Relaxed structures: P42/mnm MoO2(100) on R-3c LaAlO3(10-14)

6 cells of MoO2(100) on 2 of LaAlO3(10-14), with [001] along [1-210]; the film is strained by +2.6% and −1.1% in the plane and −1.8% along its normal. The learned potential PET-MAD placed the film on the substrate, for up to three pairs of terminations. DFT then relaxed up to 6 Å on each side of the interface, with the rest of the substrate held and the rest of the film rigid, and the same atoms of each slab alone.

The interface (28 Al, 28 La, 30 Mo and 144 O atoms), relaxed in r2SCAN+rVV10:
230
Lattice="5.3496 0 0 0 15.1165 0 0 0 44.8" pbc="T T F"
O 1.676 3.75 6.92
O 3.669 7.53 6.922
O 1.676 11.308 6.92
O 3.669 15.088 6.922
O 0.037 1.844 7.894
La 2.666 1.843 7.87
La 2.683 5.625 7.87
O 5.315 5.625 7.892
O 0.037 9.402 7.894
La 2.666 9.402 7.87
La 2.683 13.183 7.87
O 5.315 13.184 7.892
Al 0.211 3.741 8.011
Al 5.137 7.52 8.012
Al 0.211 11.3 8.011
Al 5.137 15.078 8.012
O 3.907 3.704 9.021
O 1.441 7.483 9.026
O 3.907 11.263 9.021
O 1.441 15.041 9.026
O 4.159 0.001 9.522
O 1.188 3.781 9.52
O 4.159 7.56 9.522
O 1.188 11.339 9.52
La 0.007 1.851 10.625
O 2.598 1.855 10.598
Al 2.676 3.744 10.603
O 2.753 5.633 10.599
La 5.341 5.63 10.625
Al 2.672 7.523 10.604
La 0.007 9.409 10.625
O 2.598 9.413 10.598
Al 2.676 11.302 10.603
O 2.753 13.191 10.599
La 5.341 13.188 10.625
Al 2.672 15.082 10.604
O 4.128 3.674 11.817
O 1.222 7.453 11.818
O 4.128 11.232 11.817
O 1.222 15.011 11.818
O 3.88 0.045 12.085
O 1.469 3.824 12.085
O 3.88 7.603 12.085
O 1.469 11.382 12.085
O 0.15 1.861 13.279
La 2.675 1.861 13.279
Al 0 3.75 13.279
La 2.675 5.64 13.279
O 5.199 5.64 13.279
Al 0 7.529 13.279
O 0.15 9.419 13.279
La 2.675 9.419 13.279
Al 0 11.309 13.279
La 2.675 13.198 13.279
O 5.199 13.198 13.279
Al 0 15.088 13.279
O 3.937 3.647 14.539
O 1.413 7.427 14.539
O 3.937 11.206 14.539
O 1.413 14.985 14.539
O 4.087 0.081 14.689
O 1.262 3.861 14.689
O 4.087 7.64 14.689
O 1.262 11.419 14.689
La 0 1.868 15.949
O 2.524 1.868 15.949
Al 2.675 3.758 15.949
La 0 5.647 15.949
O 2.825 5.647 15.949
Al 2.675 7.537 15.949
La 0 9.426 15.949
O 2.524 9.426 15.949
Al 2.675 11.316 15.949
La 0 13.205 15.949
O 2.825 13.205 15.949
Al 2.675 15.095 15.949
O 4.087 3.655 17.209
O 1.262 7.434 17.209
O 4.087 11.213 17.209
O 1.262 14.992 17.209
O 3.937 0.088 17.359
O 1.413 3.868 17.359
O 3.937 7.647 17.359
O 1.413 11.426 17.359
O 0.15 1.875 18.619
La 2.675 1.875 18.619
Al 0 3.765 18.619
La 2.675 5.654 18.619
O 5.199 5.654 18.619
Al 0 7.544 18.619
O 0.15 9.434 18.619
La 2.675 9.434 18.619
Al 0 11.323 18.619
La 2.675 13.213 18.619
O 5.199 13.213 18.619
Al 0 15.102 18.619
O 1.439 7.452 19.849
O 3.929 3.686 19.857
O 3.951 11.279 19.885
O 1.395 15.009 19.931
O 4.088 0.057 20.047
O 1.269 11.423 20.028
O 1.247 3.841 20.06
O 4.125 7.611 20.058
La 5.348 5.676 21.247
O 2.608 9.444 21.198
La 0.022 1.885 21.3
O 2.596 1.875 21.262
Al 2.688 3.755 21.268
O 2.762 5.66 21.274
Al 2.688 7.581 21.268
La 0.008 9.473 21.311
Al 2.687 11.322 21.296
La 0.008 13.192 21.3
Al 2.697 15.095 21.322
O 2.751 13.211 21.358
O 4.088 3.708 22.502
O 1.294 7.562 22.5
O 4.091 11.248 22.567
O 1.406 0.013 22.7
O 3.967 0.004 22.742
O 1.432 11.295 22.702
O 1.45 3.777 22.797
O 3.901 7.66 22.781
O 5.22 5.706 23.655
La 2.691 5.65 23.828
O 0.045 13.226 23.768
O 5.314 1.876 23.859
La 2.786 1.96 23.939
Al 5.321 3.809 23.948
Al 0.105 7.538 23.873
Al 0.037 15.105 23.862
O 0.02 9.387 23.992
La 2.672 9.463 23.988
Al 0.052 11.33 23.978
La 2.699 13.177 24.059
O 4.012 3.844 25.222
O 1.317 7.333 25.248
O 4.051 11.512 25.191
O 1.386 11.311 25.327
O 1.006 4.693 25.636
O 0.34 14.958 25.649
O 3.078 0.075 25.679
O 1.599 2.295 25.874
O 3.607 6.348 25.89
O 3.014 9.388 26.227
Mo 4.752 5.14 26.636
Mo 1.552 0.838 26.888
Mo 1.631 6.149 26.857
Mo 4.123 10.807 26.991
Mo 4.494 0.625 27.089
Mo 1.774 10.703 27.124
O 0.308 11.876 27.896
O 3.07 1.697 28.026
O 0.169 6.783 27.963
O 2.941 11.992 27.981
O 2.768 7.02 28.115
O 0.342 1.747 28.173
O 4.425 4.182 28.231
O 1.767 4.411 28.219
O 1.704 14.41 28.198
O 4.407 14.308 28.281
O 1.631 9.351 28.443
O 4.346 9.452 28.376
Mo 2.938 3.257 29.333
Mo 0.188 8.222 29.348
Mo 0.54 3.285 29.368
Mo 3.111 8.265 29.425
Mo 0.487 13.316 29.359
Mo 2.891 13.385 29.399
O 4.394 2.271 30.433
O 4.372 12.311 30.397
O 1.738 2.191 30.52
O 4.341 7.179 30.517
O 1.647 7.279 30.484
O 1.703 12.233 30.497
O 0.381 4.74 30.688
O 3.016 4.721 30.688
O 0.321 9.734 30.736
O 3.028 9.743 30.738
O 0.373 14.783 30.676
O 3.019 14.805 30.693
Mo 1.695 0.732 31.781
Mo 4.37 0.732 31.781
Mo 1.695 5.771 31.781
Mo 4.37 5.771 31.781
Mo 1.695 10.81 31.781
Mo 4.37 10.81 31.781
O 0.358 1.781 32.91
O 3.033 1.781 32.91
O 0.358 6.82 32.91
O 3.033 6.82 32.91
O 0.358 11.859 32.91
O 3.033 11.859 32.91
O 1.695 4.308 33.115
O 4.369 4.308 33.115
O 1.695 9.347 33.115
O 4.369 9.347 33.115
O 1.695 14.386 33.115
O 4.369 14.386 33.115
Mo 0.356 3.232 34.155
Mo 3.031 3.232 34.155
Mo 0.356 8.271 34.155
Mo 3.031 8.271 34.155
Mo 0.356 13.31 34.155
Mo 3.031 13.31 34.155
O 1.695 2.209 35.37
O 4.37 2.209 35.37
O 1.695 7.248 35.37
O 4.37 7.248 35.37
O 1.695 12.287 35.37
O 4.37 12.287 35.37
O 0.354 4.654 35.63
O 3.029 4.654 35.63
O 0.354 9.692 35.63
O 3.029 9.692 35.63
O 0.354 14.731 35.63
O 3.029 14.731 35.63
Mo 1.694 0.762 36.532
Mo 4.368 0.762 36.532
Mo 1.694 5.801 36.532
Mo 4.368 5.801 36.532
Mo 1.694 10.839 36.532
Mo 4.368 10.839 36.532
O 0.354 0.86 37.891
O 3.029 0.86 37.891
O 0.354 5.899 37.891
O 3.029 5.899 37.891
O 0.354 10.937 37.891
O 3.029 10.937 37.891

The strained slab of P42/mnm MoO2(100) alone (30 Mo and 60 O atoms), relaxed in r2SCAN+rVV10:
90
Lattice="5.3496 0 0 0 15.1165 0 0 0 25.6" pbc="T T F"
O 0.417 0.505 6.734
O 3.051 0.505 6.734
O 0.375 5.544 6.735
O 3.092 5.542 6.734
O 0.428 10.585 6.732
O 3.039 10.585 6.733
Mo 1.734 0.676 8.114
Mo 4.408 0.763 8.071
Mo 4.409 5.714 8.116
Mo 1.733 5.803 8.071
Mo 1.734 10.775 8.132
Mo 4.408 10.818 8.05
O 0.433 1.951 8.872
O 3.035 1.952 8.871
O 0.359 6.991 8.871
O 3.108 6.989 8.872
O 0.388 12.027 8.872
O 3.079 12.029 8.871
O 1.734 4.4 9.248
O 4.409 9.431 9.249
O 4.408 14.467 9.238
O 4.408 4.267 9.313
O 1.734 9.316 9.312
O 1.735 14.354 9.321
Mo 0.524 3.279 10.438
Mo 2.944 3.279 10.439
Mo 0.271 8.318 10.439
Mo 3.197 8.318 10.438
Mo 0.272 13.356 10.438
Mo 3.196 13.357 10.439
O 4.409 2.223 11.406
O 1.734 7.26 11.407
O 1.734 12.297 11.411
O 1.734 2.134 11.499
O 4.409 7.17 11.498
O 4.409 12.215 11.498
O 0.419 4.696 11.734
O 3.049 4.696 11.734
O 0.382 9.734 11.735
O 3.086 9.733 11.735
O 0.372 14.775 11.732
O 3.096 14.775 11.732
Mo 1.734 0.731 12.823
Mo 4.409 0.731 12.823
Mo 1.734 5.769 12.823
Mo 4.409 5.769 12.823
Mo 1.734 10.808 12.823
Mo 4.409 10.808 12.823
O 0.396 1.78 13.952
O 3.071 1.78 13.952
O 0.396 6.819 13.952
O 3.071 6.819 13.952
O 0.396 11.857 13.952
O 3.071 11.857 13.952
O 1.733 4.307 14.157
O 4.408 4.307 14.157
O 1.733 9.346 14.157
O 4.408 9.346 14.157
O 1.733 14.385 14.157
O 4.408 14.385 14.157
Mo 0.394 3.231 15.197
Mo 3.069 3.231 15.197
Mo 0.394 8.27 15.197
Mo 3.069 8.27 15.197
Mo 0.394 13.309 15.197
Mo 3.069 13.309 15.197
O 1.734 2.208 16.412
O 4.409 2.208 16.412
O 1.734 7.247 16.412
O 4.409 7.247 16.412
O 1.734 12.286 16.412
O 4.409 12.286 16.412
O 0.393 4.652 16.672
O 3.067 4.652 16.672
O 0.393 9.691 16.672
O 3.067 9.691 16.672
O 0.393 14.73 16.672
O 3.067 14.73 16.672
Mo 1.732 0.76 17.573
Mo 4.407 0.76 17.573
Mo 1.732 5.799 17.573
Mo 4.407 5.799 17.573
Mo 1.732 10.838 17.573
Mo 4.407 10.838 17.573
O 0.393 0.858 18.933
O 3.068 0.858 18.933
O 0.393 5.897 18.933
O 3.068 5.897 18.933
O 0.393 10.936 18.933
O 3.068 10.936 18.933

The interface (28 Al, 28 La, 30 Mo and 144 O atoms), relaxed in r2SCAN+rVV10:
230
Lattice="5.3496 0 0 0 15.1165 0 0 0 44.8" pbc="T T F"
O 3.652 3.746 6.933
O 1.693 7.523 6.931
O 3.652 11.305 6.933
O 1.693 15.081 6.931
O 0.055 1.879 7.894
La 2.665 1.887 7.898
La 2.684 5.663 7.897
O 5.296 5.656 7.896
O 0.055 9.438 7.894
La 2.665 9.445 7.898
La 2.684 13.222 7.897
O 5.296 13.215 7.896
Al 5.129 3.759 8.018
Al 0.22 7.539 8.017
Al 5.129 11.318 8.018
Al 0.22 15.097 8.017
O 3.93 0.034 9.075
O 1.417 3.813 9.081
O 3.93 7.592 9.075
O 1.417 11.371 9.081
O 4.14 3.696 9.507
O 1.208 7.476 9.506
O 4.14 11.254 9.507
O 1.208 15.035 9.506
La 0.002 1.863 10.646
O 2.571 1.865 10.624
Al 2.689 3.753 10.63
O 2.78 5.645 10.622
La 5.347 5.641 10.647
Al 2.66 7.532 10.629
La 0.002 9.421 10.646
O 2.571 9.423 10.624
Al 2.689 11.311 10.63
O 2.78 13.204 10.622
La 5.347 13.2 10.647
Al 2.66 15.09 10.629
O 4.055 0.058 11.919
O 1.296 3.838 11.922
O 4.055 7.617 11.919
O 1.296 11.396 11.922
O 3.959 3.661 12.03
O 1.392 7.439 12.031
O 3.959 11.219 12.03
O 1.392 14.997 12.031
O 0.15 1.861 13.304
La 2.675 1.861 13.304
Al 0 3.75 13.304
La 2.675 5.64 13.304
O 5.199 5.64 13.304
Al 0 7.529 13.304
O 0.15 9.419 13.304
La 2.675 9.419 13.304
Al 0 11.309 13.304
La 2.675 13.198 13.304
O 5.199 13.198 13.304
Al 0 15.088 13.304
O 3.937 3.647 14.564
O 1.413 7.427 14.564
O 3.937 11.206 14.564
O 1.413 14.985 14.564
O 4.087 0.081 14.714
O 1.262 3.861 14.714
O 4.087 7.64 14.714
O 1.262 11.419 14.714
La 0 1.868 15.974
O 2.524 1.868 15.974
Al 2.675 3.758 15.974
La 0 5.647 15.974
O 2.825 5.647 15.974
Al 2.675 7.537 15.974
La 0 9.426 15.974
O 2.524 9.426 15.974
Al 2.675 11.316 15.974
La 0 13.205 15.974
O 2.825 13.205 15.974
Al 2.675 15.095 15.974
O 4.087 3.655 17.234
O 1.262 7.434 17.234
O 4.087 11.213 17.234
O 1.262 14.992 17.234
O 3.937 0.088 17.384
O 1.413 3.868 17.384
O 3.937 7.647 17.384
O 1.413 11.426 17.384
O 0.15 1.875 18.644
La 2.675 1.875 18.644
Al 0 3.765 18.644
La 2.675 5.654 18.644
O 5.199 5.654 18.644
Al 0 7.544 18.644
O 0.15 9.434 18.644
La 2.675 9.434 18.644
Al 0 11.323 18.644
La 2.675 13.213 18.644
O 5.199 13.213 18.644
Al 0 15.102 18.644
O 3.969 3.688 19.938
O 4.041 0.077 19.998
O 1.291 3.901 20.023
O 1.388 7.434 19.952
O 4.006 11.232 19.985
O 1.319 11.428 19.985
O 1.356 14.98 19.961
O 4.077 7.632 20.068
O 2.51 1.885 21.218
Al 2.682 0.023 21.3
La 0.004 1.903 21.331
Al 2.659 3.763 21.33
La 0 5.622 21.321
Al 2.672 7.535 21.345
O 2.543 9.431 21.264
La 5.339 9.443 21.326
Al 2.653 11.312 21.293
La 0.009 13.237 21.273
O 2.796 13.215 21.311
O 2.816 5.655 21.387
O 3.996 0.138 22.603
O 4.017 3.592 22.636
O 1.323 11.36 22.592
O 1.352 3.815 22.684
O 1.307 7.464 22.691
O 1.392 15.097 22.736
O 3.878 7.703 22.785
O 3.954 11.23 22.769
O 5.318 13.254 23.68
O 5.144 5.671 23.775
Al 5.285 7.546 23.89
O 0.137 9.431 23.911
La 2.675 13.185 23.864
Al 5.24 15.103 23.911
O 0.127 1.824 24.045
La 2.665 1.893 24.02
Al 5.313 3.775 24
La 2.564 9.499 23.965
Al 0.05 11.362 23.957
La 2.682 5.635 24.114
O 3.939 3.751 25.299
O 1.263 4.032 25.255
O 1.285 11.48 25.283
O 4.018 14.954 25.289
O 4.919 7.417 25.665
O 2.218 7.65 25.682
O 4.277 12.317 25.74
O 3.708 9.862 25.884
O 1.677 14.008 25.854
O 2.381 1.883 26.27
Mo 0.563 12.795 26.668
Mo 3.72 8.411 26.934
Mo 3.67 13.814 26.88
Mo 1.259 3.293 27.016
Mo 0.769 8.329 27.025
Mo 3.602 3.226 27.158
O 5.084 4.38 27.913
O 2.389 4.515 27.996
O 2.243 9.34 28.045
O 5.143 14.436 27.992
O 2.514 14.623 28.14
O 0.948 6.921 28.199
O 4.94 9.395 28.169
O 3.658 6.828 28.341
O 0.888 11.824 28.255
O 3.547 12.039 28.266
O 0.982 1.957 28.387
O 3.69 1.862 28.485
Mo 2.378 10.877 29.349
Mo 5.139 0.74 29.375
Mo 5.098 5.829 29.37
Mo 2.203 5.912 29.419
Mo 4.773 10.916 29.387
Mo 2.215 0.777 29.457
O 3.65 4.824 30.424
O 0.983 4.752 30.501
O 3.583 9.807 30.535
O 0.923 9.904 30.453
O 0.983 14.814 30.548
O 3.677 14.907 30.506
O 2.269 7.323 30.716
O 4.997 7.298 30.706
O 2.306 12.349 30.721
O 4.945 12.364 30.718
O 2.303 2.257 30.762
O 5 2.25 30.761
Mo 0.957 3.325 31.804
Mo 3.632 3.325 31.804
Mo 0.957 8.364 31.804
Mo 3.632 8.364 31.804
Mo 0.957 13.403 31.804
Mo 3.632 13.403 31.804
O 2.294 4.374 32.933
O 4.969 4.374 32.933
O 2.294 9.413 32.933
O 4.969 9.413 32.933
O 2.294 14.452 32.933
O 4.969 14.452 32.933
O 0.956 1.863 33.137
O 3.631 1.863 33.137
O 0.956 6.901 33.137
O 3.631 6.901 33.137
O 0.956 11.94 33.137
O 3.631 11.94 33.137
Mo 2.292 0.787 34.178
Mo 4.967 0.787 34.178
Mo 2.292 5.826 34.178
Mo 4.967 5.826 34.178
Mo 2.292 10.864 34.178
Mo 4.967 10.864 34.178
O 0.957 4.803 35.393
O 3.631 4.803 35.393
O 0.957 9.841 35.393
O 3.631 9.841 35.393
O 0.957 14.88 35.393
O 3.631 14.88 35.393
O 2.29 2.208 35.652
O 4.965 2.208 35.652
O 2.29 7.247 35.652
O 4.965 7.247 35.652
O 2.29 12.286 35.652
O 4.965 12.286 35.652
Mo 0.955 3.355 36.554
Mo 3.63 3.355 36.554
Mo 0.955 8.394 36.554
Mo 3.63 8.394 36.554
Mo 0.955 13.432 36.554
Mo 3.63 13.432 36.554
O 2.29 3.453 37.914
O 4.965 3.453 37.914
O 2.29 8.492 37.914
O 4.965 8.492 37.914
O 2.29 13.531 37.914
O 4.965 13.531 37.914

The interface (28 Al, 28 La, 30 Mo and 144 O atoms), relaxed in r2SCAN+rVV10:
230
Lattice="5.3496 0 0 0 15.1165 0 0 0 44.8" pbc="T T F"
O 4.331 3.742 6.524
O 4.331 11.3 6.524
O 4.316 7.544 6.567
O 4.316 15.102 6.567
O 2.484 1.871 7.432
O 2.484 9.429 7.432
La 5.292 1.87 7.525
O 2.603 5.635 7.491
La 5.268 5.641 7.489
La 5.292 9.429 7.525
O 2.603 13.194 7.491
La 5.268 13.2 7.489
Al 2.841 3.738 7.614
Al 2.821 7.549 7.636
Al 2.841 11.296 7.614
Al 2.821 15.107 7.636
O 1.249 7.492 8.713
O 1.249 15.05 8.713
O 1.307 3.794 8.79
O 1.307 11.352 8.79
O 3.935 3.668 9.04
O 3.935 11.227 9.04
O 3.873 0.053 9.107
O 3.873 7.611 9.107
O 0.126 1.863 10.249
Al 5.344 3.751 10.23
La 2.647 5.626 10.228
O 5.26 5.645 10.211
Al 0.007 7.535 10.229
O 0.126 9.421 10.249
Al 5.344 11.309 10.23
La 2.647 13.185 10.228
O 5.26 13.204 10.211
Al 0.007 15.094 10.229
La 2.646 1.879 10.275
La 2.646 9.438 10.275
O 1.434 7.44 11.471
O 1.434 14.999 11.471
O 4.011 3.67 11.585
O 1.331 3.849 11.574
O 4.011 11.229 11.585
O 1.331 11.407 11.574
O 4.123 0.06 11.692
O 4.123 7.618 11.692
La 0 1.868 12.905
O 2.524 1.868 12.905
Al 2.675 3.758 12.905
La 0 5.647 12.905
O 2.825 5.647 12.905
Al 2.675 7.537 12.905
La 0 9.426 12.905
O 2.524 9.426 12.905
Al 2.675 11.316 12.905
La 0 13.205 12.905
O 2.825 13.205 12.905
Al 2.675 15.095 12.905
O 4.087 3.655 14.165
O 1.262 7.434 14.165
O 4.087 11.213 14.165
O 1.262 14.992 14.165
O 3.937 0.088 14.315
O 1.413 3.868 14.315
O 3.937 7.647 14.315
O 1.413 11.426 14.315
O 0.15 1.875 15.575
La 2.675 1.875 15.575
Al 0 3.765 15.575
La 2.675 5.654 15.575
O 5.199 5.654 15.575
Al 0 7.544 15.575
O 0.15 9.434 15.575
La 2.675 9.434 15.575
Al 0 11.323 15.575
La 2.675 13.213 15.575
O 5.199 13.213 15.575
Al 0 15.102 15.575
O 3.937 3.662 16.834
O 1.413 7.441 16.834
O 3.937 11.22 16.834
O 1.413 14.999 16.834
O 4.087 0.096 16.985
O 1.262 3.875 16.985
O 4.087 7.654 16.985
O 1.262 11.433 16.985
La 0 1.882 18.244
O 2.524 1.882 18.244
Al 2.675 3.772 18.244
La 0 5.662 18.244
O 2.825 5.662 18.244
Al 2.675 7.551 18.244
La 0 9.441 18.244
O 2.524 9.441 18.244
Al 2.675 11.33 18.244
La 0 13.22 18.244
O 2.825 13.22 18.244
Al 2.675 15.109 18.244
O 4.153 3.71 19.42
O 4.147 11.257 19.448
O 1.272 7.474 19.537
O 4.026 0.059 19.557
O 1.344 15.02 19.595
O 1.453 3.884 19.692
O 3.928 7.631 19.687
O 1.466 11.387 19.735
Al 5.347 0 20.926
O 0.111 1.897 20.885
La 2.646 1.871 20.883
Al 5.339 3.775 20.904
La 2.642 5.687 20.891
O 5.282 5.686 20.945
O 0.09 9.438 20.924
La 2.644 9.434 20.92
Al 5.343 11.319 20.938
La 2.671 13.251 20.926
Al 0.004 7.573 20.953
O 5.304 13.202 20.955
O 3.79 3.764 21.938
O 3.845 11.238 22.029
O 3.932 0.07 22.077
O 1.409 7.567 22.283
O 1.171 3.827 22.435
O 4.126 7.585 22.408
O 1.272 15.094 22.41
O 1.192 11.282 22.574
Al 2.784 3.786 23.45
Al 2.841 0.037 23.486
O 2.545 1.92 23.546
Al 2.836 11.322 23.513
O 2.678 13.225 23.486
O 2.467 5.67 23.606
La 5.337 5.667 23.598
Al 2.766 7.532 23.574
La 5.303 1.92 23.69
O 2.597 9.388 23.707
La 5.276 13.279 23.72
La 5.333 9.488 23.76
O 4.314 3.931 24.382
O 4.241 0.095 24.636
O 4.294 11.292 24.604
O 3.832 7.219 25.142
O 0.626 8.318 25.954
O 0.391 2.77 26.079
O 2.891 2.934 26.118
O 0.419 13.211 26.129
O 2.938 13.181 26.162
O 3.057 9.29 26.57
Mo 4.141 7.776 26.951
Mo 4.311 2.77 27.419
Mo 1.777 8.083 27.419
Mo 4.337 12.858 27.426
Mo 1.642 2.816 27.542
Mo 1.682 12.922 27.559
O 2.945 6.668 28.117
O 0.223 6.815 28.062
O 0.331 11.611 28.166
O 0.286 1.605 28.302
O 3 1.646 28.341
O 3.019 11.663 28.257
O 4.322 4.268 28.475
O 1.62 4.355 28.587
O 4.338 14.251 28.616
O 4.369 9.139 28.686
O 1.662 14.383 28.702
O 1.681 9.267 28.818
Mo 0.171 5.401 29.673
Mo 3.097 5.363 29.693
Mo 0.194 0.259 29.811
Mo 3.123 0.258 29.814
Mo 0.188 10.295 29.769
Mo 3.165 10.303 29.773
O 1.634 6.419 30.684
O 1.669 11.411 30.714
O 1.657 1.313 30.78
O 4.307 6.498 30.775
O 4.354 11.495 30.82
O 4.335 1.389 30.871
O 0.293 3.918 31.012
O 3.005 3.9 31.026
O 0.302 8.953 31.128
O 3.017 8.951 31.119
O 0.311 13.961 31.086
O 3.007 13.956 31.084
Mo 1.658 2.818 32.148
Mo 4.333 2.818 32.148
Mo 1.658 7.857 32.148
Mo 4.333 7.857 32.148
Mo 1.658 12.896 32.148
Mo 4.333 12.896 32.148
O 0.321 1.769 33.278
O 2.995 1.769 33.278
O 0.321 6.808 33.278
O 2.995 6.808 33.278
O 0.321 11.847 33.278
O 2.995 11.847 33.278
O 1.658 4.281 33.482
O 4.332 4.281 33.482
O 1.658 9.32 33.482
O 4.332 9.32 33.482
O 1.658 14.358 33.482
O 4.332 14.358 33.482
Mo 0.319 0.318 34.522
Mo 2.993 0.318 34.522
Mo 0.319 5.357 34.522
Mo 2.993 5.357 34.522
Mo 0.319 10.396 34.522
Mo 2.993 10.396 34.522
O 1.658 1.341 35.737
O 4.333 1.341 35.737
O 1.658 6.38 35.737
O 4.333 6.38 35.737
O 1.658 11.419 35.737
O 4.333 11.419 35.737
O 0.317 3.936 35.997
O 2.992 3.936 35.997
O 0.317 8.974 35.997
O 2.992 8.974 35.997
O 0.317 14.013 35.997
O 2.992 14.013 35.997
Mo 1.656 2.789 36.898
Mo 4.331 2.789 36.898
Mo 1.656 7.827 36.898
Mo 4.331 7.827 36.898
Mo 1.656 12.866 36.898
Mo 4.331 12.866 36.898
O 0.317 2.691 38.258
O 2.992 2.691 38.258
O 0.317 7.729 38.258
O 2.992 7.729 38.258
O 0.317 12.768 38.258
O 2.992 12.768 38.258
